Relaxed surfaces of W5Ta2TiHg (P4/nmm)

Miller indices refer to the conventional cell with roughly a = 3.2 Å, c = 29.6 Å. A slab's termination, or an adsorbate's site, needn't be the most stable one. Unless it was free, the lattice is the bulk crystal's, which may come from another functional.

A (001) slab (2 Hg, 4 Ta, 2 Ti and 10 W atoms), relaxed in r2SCAN:
18
Lattice="3.2011 0 0 0 3.2011 0 0 0 42.4933" pbc="T T F"
Hg 0.8 0.8 7.412
Ti 2.401 2.401 9.26
W 0.8 0.8 10.827
W 2.401 2.401 12.35
Ta 0.8 0.8 14.011
W 2.401 2.401 15.649
W 0.8 0.8 17.185
Ta 2.401 2.401 18.833
W 0.8 0.8 20.478
W 2.401 2.401 22.015
Ta 0.8 0.8 23.66
W 2.401 2.401 25.308
W 0.8 0.8 26.845
Ta 2.401 2.401 28.483
W 0.8 0.8 30.143
W 2.401 2.401 31.666
Ti 0.8 0.8 33.233
Hg 2.401 2.401 35.081

A (110) slab (10 Hg, 20 Ta, 10 Ti and 50 W atoms), relaxed in r2SCAN:
90
Lattice="4.527 0 0 0 29.656 0 0 0 23.954" pbc="T T F"
Hg 0 13.697 7.196
Hg 2.264 15.959 7.196
Ta 2.264 2.382 7.425
Ta 0 7.122 7.442
Ta 2.264 22.534 7.442
Ta 0 27.274 7.425
W 0 0.741 7.514
W 0 4.022 7.519
W 2.264 5.506 7.529
Ti 2.264 11.731 7.487
Ti 0 17.925 7.487
W 0 24.15 7.529
W 2.264 25.634 7.519
W 2.264 28.915 7.514
W 2.264 8.791 7.568
W 0 10.197 7.568
W 2.264 19.459 7.568
W 0 20.865 7.568
Ti 0 11.925 9.621
Hg 2.264 13.806 9.629
Hg 0 15.85 9.629
Ti 2.264 17.731 9.621
W 2.264 0.77 9.702
Ta 0 2.39 9.703
W 2.264 4.01 9.706
W 0 5.554 9.712
Ta 2.264 7.173 9.719
W 0 8.813 9.733
W 2.264 10.358 9.731
W 0 19.298 9.731
W 2.264 20.843 9.733
Ta 0 22.483 9.719
W 2.264 24.102 9.712
W 0 25.646 9.706
Ta 2.264 27.266 9.703
W 0 28.886 9.702
W 0 0.766 11.977
Ta 2.264 2.391 11.977
W 0 4.018 11.977
W 2.264 5.56 11.977
Ta 0 7.182 11.977
W 2.264 8.856 11.977
W 0 10.419 11.977
Ti 2.264 11.948 11.977
Hg 0 13.765 11.977
Hg 2.264 15.891 11.977
Ti 0 17.708 11.977
W 2.264 19.237 11.977
W 0 20.8 11.977
Ta 2.264 22.474 11.977
W 0 24.096 11.977
W 2.264 25.638 11.977
Ta 0 27.265 11.977
W 2.264 28.89 11.977
W 2.264 4.01 14.248
W 0 5.554 14.242
Ta 2.264 7.173 14.235
W 0 8.813 14.221
W 2.264 10.358 14.223
W 0 19.298 14.223
W 2.264 20.843 14.221
Ta 0 22.483 14.235
W 2.264 24.102 14.242
W 0 25.646 14.248
W 2.264 0.77 14.252
Ta 0 2.39 14.251
Ti 0 11.925 14.333
Hg 2.264 13.806 14.326
Hg 0 15.85 14.326
Ti 2.264 17.731 14.333
Ta 2.264 27.266 14.251
W 0 28.886 14.252
W 0 0.741 16.44
W 0 4.022 16.435
W 2.264 5.506 16.425
W 2.264 8.791 16.386
W 0 10.197 16.386
W 2.264 19.459 16.386
W 0 20.865 16.386
W 0 24.15 16.425
W 2.264 25.634 16.435
W 2.264 28.915 16.44
Ta 2.264 2.382 16.529
Ta 0 7.122 16.512
Ti 2.264 11.731 16.467
Ti 0 17.925 16.467
Ta 2.264 22.534 16.512
Ta 0 27.274 16.529
Hg 0 13.697 16.758
Hg 2.264 15.959 16.758

A (103) slab (8 Hg, 16 Ta, 8 Ti and 40 W atoms), relaxed in r2SCAN with the first 24 atoms held:
72
Lattice="3.2011 0 0 0 31.1721 0 0 0 26.1943" pbc="T T F"
Ti 2.401 9.643 11.449
Ta 0.8 4.665 11.519
Ta 2.401 20.591 11.63
Ta 0.8 25.671 11.592
Ta 2.401 30.757 11.557
Ti 0.8 15.612 11.7
W 2.401 2.614 12.538
W 0.8 7.7 12.502
W 0.8 18.517 12.641
W 2.401 23.61 12.607
W 0.8 28.697 12.572
Hg 2.401 13.362 12.654
Hg 0.8 10.907 13.541
W 0.8 0.659 13.587
W 2.401 5.752 13.554
W 2.401 26.744 13.622
W 2.401 16.569 13.692
W 0.8 21.655 13.657
Ti 2.401 8.656 14.494
Ta 0.8 3.678 14.565
Ta 0.8 24.685 14.638
Ta 2.401 29.77 14.602
Ti 0.8 14.626 14.745
Ta 2.401 19.604 14.675
Hg 0.8 12.614 7.343
W 0.8 2.617 7.693
W 2.401 7.705 7.655
W 2.401 28.709 7.738
W 2.401 18.63 7.847
W 0.8 23.625 7.772
Ti 2.401 10.332 8.184
Ta 0.8 5.646 8.425
Ta 2.401 0.61 8.461
Ta 2.401 21.637 8.52
Ta 0.8 26.707 8.504
Ti 0.8 16.683 8.553
Hg 2.401 14.434 9.363
W 2.401 3.604 9.486
W 0.8 8.632 9.499
W 0.8 29.695 9.52
W 0.8 19.54 9.621
W 2.401 24.612 9.557
Hg 0.8 11.831 10.362
W 2.401 6.704 10.527
W 0.8 1.634 10.553
W 0.8 22.64 10.623
W 2.401 27.722 10.589
W 2.401 17.558 10.66
W 0.8 6.711 15.534
W 2.401 1.629 15.571
W 2.401 22.635 15.641
W 0.8 27.719 15.605
W 0.8 17.565 15.667
Hg 2.401 12.438 15.833
W 2.401 4.729 16.573
W 0.8 30.829 16.638
W 2.401 15.637 16.695
W 0.8 20.665 16.709
W 2.401 25.746 16.674
Hg 0.8 9.835 16.831
Ti 2.401 7.586 17.642
Ta 0.8 2.632 17.674
Ta 0.8 23.659 17.733
Ta 2.401 28.734 17.69
Ta 2.401 18.623 17.769
Ti 0.8 13.937 18.01
W 0.8 5.639 18.347
W 2.401 0.644 18.422
W 0.8 16.564 18.539
W 2.401 21.652 18.502
W 0.8 26.732 18.457
Hg 2.401 11.655 18.851

A (112) slab (10 Hg, 20 Ta, 10 Ti and 50 W atoms), relaxed in r2SCAN with the first 40 atoms held:
90
Lattice="4.527 0 0 0 29.9996 0 0 0 28.0143" pbc="T T F"
Hg 2.264 12.443 11.614
W 2.264 27.704 11.654
Hg 0 14.482 11.925
W 0 29.221 11.885
Ta 2.264 0.849 12.134
Ti 2.264 16.308 12.204
W 0 2.478 12.382
W 0 17.814 12.434
W 2.264 3.997 12.614
W 2.264 19.327 12.665
Ta 0 5.615 12.861
Ta 0 20.968 12.915
W 2.264 7.257 13.112
W 2.264 22.587 13.162
W 0 8.77 13.343
W 0 24.106 13.394
Ti 2.264 10.276 13.573
Ta 2.264 25.735 13.643
Hg 0 12.102 13.852
W 0 27.362 13.891
W 2.264 28.88 14.123
Hg 2.264 14.141 14.163
Ta 0 0.507 14.371
Ti 0 15.967 14.441
W 2.264 2.136 14.62
W 2.264 17.473 14.671
W 0 3.655 14.852
W 0 18.985 14.902
Ta 2.264 5.274 15.099
Ta 2.264 20.627 15.153
W 0 6.916 15.35
W 0 22.245 15.4
W 2.264 8.428 15.58
W 2.264 23.764 15.632
Ti 0 9.934 15.81
Ta 0 25.393 15.88
Hg 2.264 11.76 16.089
W 2.264 27.021 16.129
Hg 0 13.799 16.4
W 0 28.538 16.361
Hg 0 15.48 7.357
Ti 2.264 17.219 7.861
W 0 18.725 8.12
W 2.264 20.119 8.324
Ta 0 21.78 8.449
W 2.264 23.358 8.78
W 0 24.828 8.999
Ta 2.264 26.46 9.16
W 0 28.073 9.497
Hg 2.264 14.823 9.599
W 2.264 29.544 9.726
Ta 0 1.188 9.895
Ti 0 16.681 9.907
W 2.264 2.804 10.224
W 2.264 18.23 10.238
W 0 4.283 10.453
W 0 19.75 10.461
Ta 2.264 5.9 10.605
Ta 2.264 21.368 10.692
W 0 22.962 10.931
W 0 7.542 10.971
W 2.264 8.938 11.195
W 2.264 24.491 11.159
Ti 0 10.457 11.337
Ta 0 26.096 11.406
Ta 2.264 0.146 16.608
Ti 2.264 15.785 16.677
W 0 17.305 16.819
W 0 1.752 16.855
W 2.264 18.701 17.043
W 2.264 3.281 17.083
Ta 0 4.874 17.322
Ta 0 20.342 17.409
W 2.264 6.492 17.553
W 2.264 21.959 17.561
W 0 8.012 17.777
W 0 23.438 17.79
Ti 2.264 9.561 18.107
Ta 2.264 25.054 18.119
W 0 26.698 18.288
Hg 0 11.419 18.415
W 2.264 28.169 18.517
Ta 0 29.782 18.854
W 2.264 1.414 19.015
W 0 2.885 19.234
Ta 2.264 4.462 19.565
W 0 6.123 19.69
W 2.264 7.518 19.895
Ti 0 9.024 20.154
Hg 2.264 10.762 20.657

A (111) slab (10 Hg, 20 Ta, 10 Ti and 50 W atoms), relaxed in r2SCAN with the first 34 atoms held:
90
Lattice="4.527 0 0 2.2635 29.7423 0 0 0 26.0277" pbc="T T F"
Ta 4.527 1.804 10.941
W 2.264 3.447 11.066
W 4.527 4.979 11.183
Ta 2.264 6.611 11.308
W 4.527 8.268 11.434
W 2.264 9.793 11.55
Ti 4.527 11.312 11.666
Hg 2.264 13.154 11.807
Hg 4.527 15.21 11.964
Ti 2.264 17.052 12.104
W 4.527 18.571 12.22
W 2.264 20.097 12.337
Ta 4.527 21.753 12.463
W 2.264 23.385 12.588
W 4.527 24.917 12.705
Ta 2.264 26.56 12.83
W 4.527 28.202 12.955
W 2.264 29.732 13.072
Ta 2.264 1.632 13.198
W 4.527 3.274 13.323
W 2.264 4.807 13.44
Ta 4.527 6.439 13.565
W 2.264 8.095 13.691
W 4.527 9.621 13.807
Ti 2.264 11.14 13.923
Hg 4.527 12.981 14.064
Hg 2.264 15.038 14.221
Ti 4.527 16.88 14.361
W 2.264 18.399 14.477
W 4.527 19.924 14.594
Ta 2.264 21.581 14.72
W 4.527 23.213 14.845
W 2.264 24.745 14.962
Ta 4.527 26.388 15.087
Hg 4.527 15.781 7.364
Ti 2.264 17.619 7.69
W 4.527 19.125 7.851
W 2.264 20.533 7.949
Ta 4.527 22.207 7.946
W 2.264 23.812 8.163
W 4.527 25.297 8.269
Ta 2.264 26.943 8.308
W 4.527 28.581 8.523
W 4.527 0.323 8.637
Ta 2.264 1.979 8.681
W 4.527 3.614 8.89
W 2.264 5.105 9.008
Ta 4.527 6.73 9.038
Hg 4.527 13.146 9.114
W 2.264 8.392 9.277
W 4.527 9.804 9.386
Ti 2.264 11.314 9.403
Hg 2.264 15.245 9.55
Ti 4.527 17.245 9.807
W 2.264 18.803 9.996
W 4.527 20.342 10.104
Ta 2.264 21.975 10.215
W 4.527 23.586 10.333
W 2.264 25.129 10.447
Ta 4.527 26.753 10.571
W 2.264 28.377 10.696
W 2.264 0.179 10.814
W 2.264 28.013 15.213
W 4.527 29.557 15.332
Ta 4.527 1.439 15.456
W 2.264 3.063 15.581
W 4.527 4.606 15.694
Ta 2.264 6.217 15.813
W 4.527 7.849 15.923
W 2.264 9.389 16.032
Ti 4.527 10.947 16.221
Hg 2.264 12.947 16.478
Ti 2.264 16.878 16.625
W 4.527 18.388 16.641
W 2.264 19.8 16.75
Hg 4.527 15.046 16.914
Ta 4.527 21.462 16.99
W 2.264 23.087 17.02
W 4.527 24.578 17.137
Ta 2.264 26.213 17.347
W 4.527 27.869 17.391
W 2.264 29.353 17.505
Ta 2.264 1.249 17.719
W 4.527 2.895 17.758
W 2.264 4.38 17.864
Ta 4.527 5.985 18.082
W 2.264 7.659 18.078
W 4.527 9.067 18.177
Ti 2.264 10.573 18.338
Hg 4.527 12.411 18.664

A (113) slab (10 Hg, 20 Ta, 10 Ti and 50 W atoms), relaxed in r2SCAN with the first 46 atoms held:
90
Lattice="4.527 0 0 2.2635 30.4235 0 0 0 29.06" pbc="T T F"
Ta 2.264 25.797 11.785
Ti 4.527 15.997 11.863
W 4.527 6.904 12.103
W 2.264 17.482 12.203
W 4.527 27.402 12.152
W 2.264 8.395 12.444
W 4.527 18.973 12.544
W 2.264 28.898 12.495
Ti 4.527 9.88 12.784
Ta 2.264 0.079 12.862
Ta 2.264 20.592 12.915
W 4.527 1.685 13.23
Hg 2.264 11.68 13.197
W 4.527 22.188 13.28
W 2.264 3.183 13.573
W 2.264 23.686 13.623
Hg 4.527 13.691 13.657
Ta 4.527 4.779 13.938
Ta 4.527 25.292 13.991
Ti 2.264 15.491 14.069
W 2.264 6.398 14.309
W 4.527 16.977 14.409
W 2.264 26.897 14.359
W 4.527 7.889 14.651
W 4.527 28.393 14.701
W 2.264 18.468 14.751
Ti 2.264 9.375 14.991
Ta 4.527 20.087 15.121
Ta 2.264 29.998 15.069
W 2.264 1.18 15.436
Hg 4.527 11.175 15.403
W 2.264 21.683 15.487
W 4.527 2.678 15.779
W 4.527 23.181 15.83
Hg 2.264 13.186 15.863
Ta 2.264 4.274 16.145
Ta 2.264 24.787 16.198
Ti 4.527 14.986 16.276
W 4.527 5.893 16.516
W 2.264 16.471 16.616
W 4.527 26.392 16.565
W 2.264 7.384 16.857
W 2.264 27.888 16.908
W 4.527 17.963 16.957
Ti 4.527 8.87 17.197
Ta 4.527 29.492 17.275
Ti 4.527 17.217 7.622
W 2.264 18.701 7.988
W 4.527 20.074 8.271
Ta 2.264 21.727 8.519
W 4.527 23.272 8.965
Hg 4.527 14.675 9.188
W 2.264 24.72 9.293
Ti 2.264 16.503 9.586
Ta 4.527 26.345 9.576
W 4.527 18.05 10.042
W 2.264 27.925 10.034
W 2.264 19.553 10.379
W 4.527 29.381 10.369
Hg 4.527 11.786 10.626
Ta 4.527 0.59 10.662
Ta 4.527 21.148 10.725
W 2.264 2.189 11.11
W 2.264 22.72 11.081
W 4.527 3.655 11.441
Hg 2.264 14.183 11.377
W 4.527 24.227 11.423
Ta 2.264 5.277 11.726
Ta 2.264 19.589 17.334
W 4.527 0.64 17.637
W 4.527 21.211 17.619
Hg 2.264 10.683 17.682
W 2.264 2.147 17.979
W 2.264 22.677 17.95
Ta 4.527 3.718 18.335
Hg 4.527 13.08 18.434
Ta 4.527 24.276 18.398
W 2.264 5.313 18.681
W 2.264 25.909 18.691
W 4.527 6.816 19.018
W 4.527 27.364 19.026
Ti 2.264 8.364 19.473
Ta 2.264 28.944 19.484
W 2.264 0.146 19.767
Hg 4.527 10.191 19.872
W 4.527 1.594 20.095
Ta 2.264 3.139 20.541
W 4.527 4.792 20.789
W 2.264 6.165 21.072
Ti 4.527 7.649 21.438

A (101) slab (8 Hg, 16 Ta, 8 Ti and 40 W atoms), relaxed in r2SCAN:
72
Lattice="3.2011 0 0 0 29.8283 0 0 0 27.3123" pbc="T T F"
W 2.401 8.626 7.658
W 0.8 24.119 7.721
Ti 2.401 11.363 7.832
Hg 2.401 15.961 7.835
Ta 0.8 26.936 7.802
W 0.8 29.701 8.23
W 0.8 3.7 8.673
Ta 0.8 6.777 8.786
W 2.401 18.954 8.811
Ta 2.401 22.137 8.894
Hg 0.8 13.418 9.064
W 0.8 9.893 9.289
W 2.401 25.238 9.37
W 2.401 28.35 9.651
Ta 2.401 1.749 9.788
Ti 0.8 17.21 9.854
W 2.401 4.985 10.222
W 0.8 20.277 10.329
W 2.401 8.254 10.688
W 0.8 23.488 10.741
Ti 2.401 11.412 10.894
Ta 0.8 26.628 11.137
Hg 2.401 15.092 11.19
W 0.8 29.803 11.322
W 0.8 3.255 11.638
W 2.401 18.528 11.753
Ta 0.8 6.449 12.025
Ta 2.401 21.681 12.139
W 0.8 9.665 12.413
W 2.401 24.829 12.515
Hg 0.8 12.976 12.737
W 2.401 28.109 12.818
Ta 2.401 1.46 13.035
Ti 0.8 16.774 13.084
W 2.401 4.634 13.386
W 0.8 19.835 13.506
W 2.401 7.932 13.806
W 0.8 23.133 13.926
Ti 2.401 10.993 14.228
Ta 0.8 26.307 14.277
W 0.8 29.486 14.494
Hg 2.401 14.792 14.575
W 0.8 2.938 14.797
W 2.401 18.103 14.899
Ta 0.8 6.087 15.173
Ta 2.401 21.318 15.287
W 0.8 9.239 15.559
W 2.401 24.512 15.674
W 2.401 27.792 15.991
Hg 0.8 12.675 16.122
Ta 2.401 1.139 16.175
Ti 0.8 16.355 16.419
W 2.401 4.279 16.571
W 0.8 19.513 16.624
W 2.401 7.49 16.984
W 0.8 22.782 17.091
Ti 2.401 10.557 17.459
Ta 0.8 26.018 17.524
W 0.8 29.246 17.662
W 0.8 2.529 17.942
W 2.401 17.874 18.024
Hg 2.401 14.349 18.249
Ta 0.8 5.63 18.418
W 0.8 8.813 18.501
Ta 2.401 20.99 18.527
W 2.401 24.067 18.639
W 2.401 27.894 19.082
Ta 2.401 0.832 19.51
Hg 0.8 11.806 19.478
Ti 0.8 16.404 19.481
W 2.401 3.648 19.591
W 0.8 19.141 19.654

A (102) slab (8 Hg, 16 Ta, 8 Ti and 40 W atoms), relaxed in r2SCAN with the first 26 atoms held:
72
Lattice="3.2011 0 0 0 30.3392 0 0 0 27.2652" pbc="T T F"
W 0.8 19.448 11.518
W 2.401 27.731 11.669
Ta 0.8 5.553 11.793
Hg 2.401 14.32 12.048
W 0.8 22.672 12.214
Ta 2.401 0.502 12.34
W 0.8 8.671 12.466
W 2.401 17.615 12.76
Ta 0.8 25.784 12.886
W 2.401 3.614 13.012
Hg 0.8 11.966 13.178
Ta 2.401 20.734 13.433
W 0.8 28.894 13.557
W 2.401 6.838 13.708
Ti 0.8 15.788 14.003
W 2.401 23.836 14.103
W 0.8 1.775 14.252
Ti 2.401 9.823 14.352
W 0.8 18.772 14.647
W 2.401 27.056 14.798
Ta 0.8 4.877 14.922
Hg 2.401 13.645 15.177
W 0.8 21.996 15.343
Ta 2.401 30.166 15.469
W 0.8 7.996 15.595
W 2.401 16.939 15.889
W 2.401 8.172 7.634
Ti 2.401 10.721 7.899
Ti 0.8 17.064 7.976
W 2.401 25.042 8.026
W 0.8 3.165 8.169
Hg 2.401 14.766 8.537
Ta 0.8 6.214 8.622
W 0.8 20.07 8.583
W 2.401 28.52 8.748
Ta 2.401 1.24 9.123
W 0.8 23.406 9.064
W 0.8 9.279 9.411
Hg 0.8 12.501 9.599
W 2.401 18.32 9.651
Ta 0.8 26.477 9.719
W 2.401 4.301 9.877
Ta 2.401 21.425 10.266
W 0.8 29.611 10.401
W 2.401 7.479 10.612
Ti 0.8 16.407 10.767
W 2.401 24.516 10.98
W 0.8 2.445 11.13
Ti 2.401 10.565 11.214
Ta 0.8 25.095 16.001
W 2.401 2.944 16.127
Hg 0.8 11.322 16.339
Ta 2.401 20.053 16.55
W 0.8 28.217 16.674
W 2.401 6.156 16.85
Ti 0.8 15.039 17.292
W 2.401 23.134 17.289
W 0.8 1.084 17.383
Ti 2.401 9.169 17.596
W 0.8 18.112 17.762
W 2.401 26.363 17.903
Ta 0.8 4.166 18.097
W 0.8 7.366 18.484
W 0.8 21.242 18.476
Ta 2.401 29.45 18.659
W 2.401 16.314 18.818
Ta 0.8 24.433 19.017
W 2.401 2.25 19.056
Hg 2.401 13.286 19.103
Hg 0.8 10.623 19.479
Ta 2.401 19.406 19.558
W 0.8 27.518 19.599

A (102) slab (8 Hg, 16 Ta, 8 Ti and 40 W atoms), relaxed in r2SCAN:
72
Lattice="3.2011 0 0 0 30.3392 0 0 0 27.2664" pbc="T T F"
W 0.8 4.152 7.829
Ti 2.401 11.425 7.82
W 0.8 20.65 7.923
Hg 2.401 16.047 8.037
Ta 0.8 6.893 8.249
W 2.401 29.284 8.208
W 0.8 24.184 8.645
Ta 2.401 2.043 8.732
W 0.8 9.629 8.909
W 2.401 18.989 8.934
Hg 0.8 13.506 8.984
Ta 0.8 27.323 9.08
W 2.401 5.05 9.62
Ta 2.401 22.113 9.576
W 0.8 0.039 9.929
Ti 0.8 17.08 10.142
W 2.401 8.105 10.297
W 2.401 25.285 10.284
Ti 2.401 11.197 10.569
W 0.8 3.172 10.75
W 0.8 20.094 10.829
W 2.401 28.474 11.118
Hg 2.401 14.906 11.302
Ta 0.8 6.257 11.52
W 0.8 23.362 11.533
Ta 2.401 1.218 11.912
W 2.401 18.209 12.043
W 0.8 9.411 12.074
Ta 0.8 26.501 12.263
Hg 0.8 12.651 12.578
W 2.401 4.307 12.673
Ta 2.401 21.382 12.689
W 0.8 29.584 13.039
Ti 0.8 16.372 13.306
W 2.401 7.58 13.375
W 2.401 24.523 13.397
W 0.8 2.439 13.869
W 0.8 19.382 13.892
Ti 2.401 10.589 13.96
W 2.401 27.717 14.227
Ta 0.8 5.58 14.578
W 0.8 22.655 14.594
Hg 2.401 14.311 14.688
Ta 2.401 0.461 15.003
W 0.8 8.752 15.224
W 2.401 17.551 15.193
Ta 0.8 25.744 15.355
W 2.401 3.599 15.733
Ta 2.401 20.705 15.746
Hg 0.8 12.056 15.964
W 0.8 28.827 16.149
W 2.401 6.867 16.438
W 2.401 23.789 16.516
Ti 0.8 15.764 16.698
W 0.8 1.676 16.982
W 0.8 18.856 16.97
Ti 2.401 9.882 17.124
W 2.401 26.923 17.338
W 0.8 21.911 17.646
Ta 0.8 4.849 17.691
Ta 2.401 29.978 18.187
W 0.8 7.973 18.332
Hg 2.401 13.456 18.282
W 2.401 17.333 18.358
Ta 0.8 24.919 18.535
W 2.401 2.777 18.622
Ta 2.401 20.069 19.017
W 0.8 28.016 19.058
Hg 0.8 10.915 19.23
W 2.401 6.312 19.344
Ti 0.8 15.536 19.447
W 2.401 22.81 19.438

A (100) slab (8 Hg, 16 Ta, 8 Ti and 40 W atoms), relaxed in r2SCAN with the first 36 atoms held:
72
Lattice="3.2011 0 0 0 29.656 0 0 0 26.1038" pbc="T T F"
Ta 0.8 2.414 10.651
W 0.8 5.598 10.651
W 0.8 8.896 10.651
Ti 0.8 11.95 10.651
Hg 0.8 15.859 10.651
W 0.8 19.23 10.651
Ta 0.8 22.421 10.651
W 0.8 25.595 10.651
W 0.8 28.889 10.651
W 2.401 0.767 12.252
W 2.401 4.061 12.252
Ta 2.401 7.235 12.252
W 2.401 10.426 12.252
Hg 2.401 13.797 12.252
Ti 2.401 17.706 12.252
W 2.401 20.76 12.252
W 2.401 24.058 12.252
Ta 2.401 27.242 12.252
Ta 0.8 2.414 13.852
W 0.8 5.598 13.852
W 0.8 8.896 13.852
Ti 0.8 11.95 13.852
Hg 0.8 15.859 13.852
W 0.8 19.23 13.852
Ta 0.8 22.421 13.852
W 0.8 25.595 13.852
W 0.8 28.889 13.852
W 2.401 0.767 15.453
W 2.401 4.061 15.453
Ta 2.401 7.235 15.453
W 2.401 10.426 15.453
Hg 2.401 13.797 15.453
Ti 2.401 17.706 15.453
W 2.401 20.76 15.453
W 2.401 24.058 15.453
Ta 2.401 27.242 15.453
Ta 0.8 2.407 7.363
Ti 0.8 11.61 7.39
Hg 0.8 15.937 7.44
Ta 0.8 22.445 7.378
W 0.8 5.216 7.551
W 0.8 8.99 7.612
W 0.8 19.623 7.557
W 0.8 25.304 7.576
W 0.8 29.194 7.578
Hg 2.401 13.639 8.669
Ti 2.401 17.836 8.861
Ta 2.401 27.248 8.944
Ta 2.401 7.171 8.956
W 2.401 0.821 9.067
W 2.401 3.981 9.07
W 2.401 10.399 9.095
W 2.401 20.856 9.09
W 2.401 24.02 9.07
W 0.8 5.636 17.033
W 0.8 8.8 17.014
W 0.8 19.257 17.009
W 0.8 25.675 17.034
W 0.8 28.835 17.037
Ta 0.8 22.485 17.147
Ta 0.8 2.408 17.159
Ti 0.8 11.82 17.242
Hg 0.8 16.017 17.435
W 2.401 0.462 18.526
W 2.401 4.352 18.528
W 2.401 10.033 18.547
W 2.401 20.666 18.492
W 2.401 24.44 18.553
Ta 2.401 7.211 18.726
Hg 2.401 13.719 18.664
Ti 2.401 18.046 18.714
Ta 2.401 27.249 18.741
